Relaxed crystal structures

SrGa12O19 (P63/mmc), relaxed in r2SCAN:
{"group": "P6_3/mmc", "cell": {"a": 5.799, "c": 22.778}, "sites": [["Sr", "2c", "1/3", "2/3", 0.25], ["Ga", "2a", 0, 0, 0], ["Ga", "2b", 0, 0, 0.25], ["Ga", "4f", "1/3", "2/3", 0.5273], ["Ga", "4f", "1/3", "2/3", 0.69], ["Ga", "12k", 0.1681, 0.3362, 0.1095], ["O", "4e", 0, 0, 0.1501], ["O", "4f", "1/3", "2/3", 0.0553], ["O", "6h", 0.8177, 0.6354, 0.25], ["O", "12k", 0.1554, 0.3108, 0.5526], ["O", "12k", 0.4955, 0.991, 0.1502]]}

CoGa5(BO3)6 (P-1), relaxed in r2SCAN:
{"group": "P-1", "cell": {"a": 5.39, "b": 7.056, "c": 7.886, "alpha": 68.11, "beta": 104.11, "gamma": 77.37}, "sites": [["Co", "1a", 0, 0, 0], ["Ga", "1c", 0, 0.5, 0], ["Ga", "2i", 0.667, 0.3335, 0.3332], ["Ga", "2i", 0.6662, 0.8337, 0.3336], ["B", "2i", 0.5052, 0.2474, 0.0011], ["B", "2i", 0.1665, 0.5867, 0.3298], ["B", "2i", 0.8356, 0.9196, 0.6689], ["O", "2i", 0.5997, 0.1485, 0.202], ["O", "2i", 0.2639, 0.4849, 0.5317], ["O", "2i", 0.939, 0.8195, 0.8705], ["O", "2i", 0.301, 0.4479, 0.8991], ["O", "2i", 0.9668, 0.7894, 0.2293], ["O", "2i", 0.6318, 0.1191, 0.5659], ["O", "2i", 0.6086, 0.1478, 0.9004], ["O", "2i", 0.2666, 0.4826, 0.2316], ["O", "2i", 0.9341, 0.8161, 0.569]]}

CoGaO3 (C2/m), relaxed in r2SCAN:
{"group": "C2/m", "cell": {"a": 11.829, "b": 2.96, "c": 5.714, "beta": 103.7}, "sites": [["Ga", "4i", 0.0931, 0, 0.8094], ["Co", "4i", 0.3369, 0, 0.6679], ["O", "4i", 0.1748, 0, 0.1266], ["O", "4i", 0.4983, 0, 0.2498], ["O", "4i", 0.8271, 0, 0.4417]]}

CoGa3Si2O10 (P21212), relaxed in r2SCAN:
{"group": "P2_12_12", "cell": {"a": 7.867, "b": 8.032, "c": 5.717}, "sites": [["Co", "2a", 0, 0, 0.9914], ["Ga", "2a", 0, 0, 0.5021], ["Ga", "4c", 0.3646, 0.1396, 0.2457], ["Si", "4c", 0.2451, 0.2505, 0.7517], ["O", "4c", 0.4148, 0.3685, 0.2478], ["O", "4c", 0.4249, 0.3545, 0.7554], ["O", "4c", 0.1046, 0.3976, 0.7538], ["O", "4c", 0.2184, 0.1305, 0.9821], ["O", "4c", 0.2296, 0.1369, 0.5161]]}

Ga5Cr(BO3)6 (P-1), relaxed in r2SCAN:
{"group": "P-1", "cell": {"a": 5.423, "b": 7.095, "c": 7.923, "alpha": 68.15, "beta": 104.09, "gamma": 77.25}, "sites": [["Cr", "1a", 0, 0, 0], ["Ga", "1c", 0, 0.5, 0], ["Ga", "2i", 0.6666, 0.3334, 0.3333], ["Ga", "2i", 0.6666, 0.8334, 0.3333], ["B", "2i", 0.4995, 0.25, 0.0001], ["B", "2i", 0.1669, 0.5831, 0.3335], ["B", "2i", 0.8328, 0.9166, 0.6664], ["O", "2i", 0.6006, 0.1498, 0.2007], ["O", "2i", 0.2673, 0.4829, 0.5341], ["O", "2i", 0.9325, 0.8157, 0.867], ["O", "2i", 0.2992, 0.4508, 0.8997], ["O", "2i", 0.9655, 0.7832, 0.2335], ["O", "2i", 0.6326, 0.1174, 0.5662], ["O", "2i", 0.5988, 0.1496, 0.8996], ["O", "2i", 0.2673, 0.4831, 0.2331], ["O", "2i", 0.9335, 0.8164, 0.5662]]}

GaTaO4 (P2/c), relaxed in r2SCAN:
{"group": "P2/c", "cell": {"a": 4.595, "b": 5.575, "c": 4.966, "beta": 89.47}, "sites": [["Ga", "2f", 0.5, 0.6617, 0.25], ["Ta", "2e", 0, 0.1798, 0.25], ["O", "4g", 0.2282, 0.114, 0.9194], ["O", "4g", 0.271, 0.3861, 0.4207]]}

CoGa5(BO3)6 (P-3), relaxed in r2SCAN:
{"group": "P-3", "cell": {"a": 4.553, "c": 14.116}, "sites": [["Co", "1a", 0, 0, 0], ["Ga", "1b", 0, 0, 0.5], ["Ga", "2d", "1/3", "2/3", 0.6682], ["Ga", "2d", "1/3", "2/3", 0.1637], ["B", "2c", 0, 0, 0.2476], ["B", "2d", "1/3", "2/3", 0.9219], ["B", "2d", "1/3", "2/3", 0.4159], ["O", "6g", 0.3017, -0.0005, 0.2478], ["O", "6g", 0.9686, 0.3334, 0.5841], ["O", "6g", 0.6396, 0.6738, 0.92]]}

CoGa5(BO3)6 (P321), relaxed in r2SCAN:
{"group": "P321", "cell": {"a": 4.552, "c": 28.225}, "sites": [["Co", "2d", "2/3", "1/3", 0.0394], ["Ga", "2c", 0, 0, 0.1215], ["Ga", "2d", "1/3", "2/3", 0.2056], ["Ga", "2d", "2/3", "1/3", 0.2897], ["Ga", "2c", 0, 0, 0.3738], ["Ga", "2d", "1/3", "2/3", 0.4579], ["B", "1a", 0, 0, 0], ["B", "2d", "1/3", "2/3", 0.0785], ["B", "2d", "2/3", "1/3", 0.1634], ["B", "2c", 0, 0, 0.2476], ["B", "2d", "1/3", "2/3", 0.3318], ["B", "2d", "2/3", "1/3", 0.4159], ["B", "1b", 0, 0, 0.5], ["O", "3e", 0.3035, 0, 0], ["O", "6g", 0.0264, 0.6589, 0.0797], ["O", "6g", 0.9684, 0.3329, 0.1635], ["O", "6g", 0.6981, 0, 0.2476], ["O", "6g", 0.6352, 0.6667, 0.3318], ["O", "6g", 0.3648, 0.3333, 0.4159], ["O", "3f", 0.3019, 0, 0.5]]}
